Relaxed structures: Cmcm Sr2Ta2O7(010) on P-4m2 InGaAs2(100) [zincblende (110)]

1 cell of Sr2Ta2O7(010) on 1 of InGaAs2(100), with [100] along [010]; the film is strained by +4.4% and +4.2% in the plane and −2.7% along its normal. The learned potential PET-MAD placed the film on the substrate, for up to three pairs of terminations. DFT then relaxed up to 6 Å on each side of the interface, with the rest of the substrate held and the rest of the film rigid, and the same atoms of each slab alone.

The interface (12 As, 6 Ga, 6 In, 28 O, 8 Sr and 8 Ta atoms), relaxed in r2SCAN+rVV10:
68
Lattice="4.1287 0 0 0 5.929 0 0 0 64" pbc="T T F"
As 4.125 1.472 7.274
Ga 2.061 2.571 8.043
In 0.001 0.029 9.509
As 2.063 4.346 9.704
As 0.002 1.565 11.68
Ga 2.066 2.944 11.745
In 0 0 13.781
As 2.064 4.327 13.781
As 0 1.602 15.845
Ga 2.064 2.965 15.845
In 0 0 17.91
As 2.064 4.327 17.91
As 0 1.602 19.974
Ga 2.064 2.965 19.974
In 0 0 22.038
As 2.064 4.327 22.038
As 0 1.602 24.102
Ga 2.064 2.965 24.102
As 2.065 4.345 26.135
In 0.001 0.022 26.194
Ga 2.067 3.018 28.199
As 0.002 1.634 28.281
In 4.127 5.719 30.133
As 2.065 4.193 30.317
O 4.11 0.689 32.303
Sr 2.098 2.224 32.789
O 0.034 3.755 32.909
Ta 0.085 5.355 33.724
O 2.035 5.582 34.006
O 4.092 1.344 35.217
O 4.084 4.34 35.514
Ta 0.047 2.679 36.544
Sr 2.091 5.61 36.59
O 2.011 2.708 36.72
O 4.087 1.25 38.019
O 4.091 4.21 38.014
O 2.025 5.692 39.282
Sr 2.025 2.728 39.44
Ta 4.089 5.692 39.478
O 4.091 1.252 40.677
O 4.087 4.201 40.676
O 2.025 2.728 41.994
Ta 4.089 2.727 42.264
O 4.088 1.351 43.513
O 4.09 4.101 43.515
Sr 2.025 5.69 43.583
O 2.024 1.136 45.738
Sr 4.089 2.725 45.671
O 2.026 4.316 45.744
Ta 2.025 5.692 46.991
O 4.089 5.694 47.261
O 2.026 1.237 48.581
O 2.023 4.22 48.581
Ta 2.025 2.728 49.778
Sr 4.09 5.694 49.814
O 4.089 2.728 49.975
O 2.022 1.25 51.244
O 2.027 4.21 51.239
O 4.089 5.692 52.507
Sr 0.055 2.636 52.707
Ta 2.135 5.65 52.695
O 2.046 1.326 53.798
O 2.027 4.309 54.006
O 4.123 2.536 55.281
Ta 2.14 2.345 55.613
Sr 0.045 5.111 56.196
O 2.102 0.815 56.578
O 2.075 3.784 56.763

The strained slab of Cmcm Sr2Ta2O7(010) alone (28 O, 8 Sr and 8 Ta atoms), relaxed in r2SCAN+rVV10:
44
Lattice="4.1287 0 0 0 5.929 0 0 0 38.4" pbc="T T F"
O 4.125 0.842 7.066
O 0.027 3.814 7.259
Sr 2.093 2.184 7.603
Ta 0.06 5.344 8.228
O 2.05 5.525 8.562
O 4.094 1.319 9.83
O 4.096 4.278 10.024
Ta 0.052 2.677 11.128
Sr 2.104 5.593 11.135
O 2.021 2.714 11.294
O 4.091 1.254 12.592
O 4.095 4.214 12.588
O 2.029 5.696 13.855
Sr 2.029 2.733 14.014
Ta 4.093 5.696 14.051
O 4.091 4.206 15.249
O 4.095 1.256 15.251
O 2.029 2.732 16.568
Ta 4.093 2.731 16.838
O 4.092 1.355 18.087
O 4.094 4.105 18.088
Sr 2.029 5.694 18.157
Sr 4.093 2.729 20.244
O 2.028 1.14 20.312
O 2.03 4.32 20.317
Ta 2.029 5.697 21.565
O 4.093 5.699 21.835
O 2.03 1.241 23.155
O 2.027 4.224 23.155
Ta 2.029 2.733 24.352
Sr 4.093 5.698 24.388
O 4.093 2.732 24.549
O 2.026 1.254 25.817
O 2.031 4.214 25.813
O 4.093 5.696 27.08
Sr 0.059 2.64 27.28
Ta 2.139 5.654 27.268
O 2.05 1.33 28.372
O 2.031 4.313 28.579
O 4.127 2.54 29.854
Ta 2.144 2.349 30.187
Sr 0.049 5.115 30.769
O 2.106 0.819 31.151
O 2.079 3.788 31.336

The interface (12 As, 6 Ga, 6 In, 28 O, 8 Sr and 8 Ta atoms), relaxed in r2SCAN+rVV10:
68
Lattice="4.1287 0 0 0 5.929 0 0 0 64" pbc="T T F"
As 2.058 4.101 7.444
In 4.123 5.509 8.083
Ga 2.066 2.978 9.645
As 0 1.605 9.691
As 2.065 4.307 11.76
In 0.001 5.923 11.783
As 0 1.602 13.832
Ga 2.064 2.965 13.832
In 0 0 15.897
As 2.064 4.327 15.897
As 0 1.602 17.961
Ga 2.064 2.965 17.961
In 0 0 20.025
As 2.064 4.327 20.025
As 0 1.602 22.09
Ga 2.064 2.965 22.09
In 0 0 24.154
As 2.064 4.327 24.154
As 0 1.604 26.207
Ga 2.064 2.968 26.223
In 0.001 0.014 28.272
As 2.066 4.335 28.295
Ga 2.063 2.72 30.165
As 0.003 1.443 30.434
O 2.045 3.565 32.104
Sr 0.032 5.101 32.614
O 2.1 0.692 32.8
Ta 2.155 2.312 33.561
O 4.094 2.571 33.851
O 2.033 4.286 35.042
O 2.019 1.357 35.365
Sr 4.119 2.597 36.432
Ta 2.026 5.604 36.38
O 4.1 5.641 36.556
O 2.038 1.215 37.852
O 2.034 4.184 37.856
O 4.101 2.697 39.12
Ta 2.036 2.697 39.315
Sr 4.101 5.662 39.278
O 2.034 1.206 40.514
O 2.038 4.186 40.515
O 4.101 5.662 41.832
Ta 2.036 5.66 42.102
O 2.037 1.106 43.353
Sr 4.1 2.694 43.421
O 2.035 4.285 43.351
Sr 2.036 5.659 45.508
O 4.102 1.321 45.582
O 4.1 4.069 45.576
Ta 4.101 2.697 46.829
O 2.036 2.699 47.099
O 4.099 1.225 48.419
O 4.102 4.17 48.419
Ta 4.101 5.662 49.616
Sr 2.037 2.699 49.652
O 2.036 5.662 49.813
O 4.103 1.215 51.077
O 4.098 4.184 51.081
O 2.036 2.697 52.344
Ta 0.082 2.655 52.533
Sr 2.131 5.57 52.544
O 4.122 4.26 53.636
O 4.103 1.314 53.843
O 2.07 5.469 55.118
Ta 0.087 5.279 55.451
Sr 2.121 2.116 56.033
O 0.05 3.749 56.416
O 0.023 0.789 56.6
